Relaxed crystal structures

Tb2Cu2Te (P-6m2), relaxed in r2SCAN:
{"group": "P-6m2", "cell": {"a": 4.123, "c": 7.885}, "sites": [["Tb", "2g", 0, 0, 0.2327], ["Cu", "1c", "1/3", "2/3", 0], ["Cu", "1e", "2/3", "1/3", 0], ["Te", "1d", "1/3", "2/3", 0.5]]}
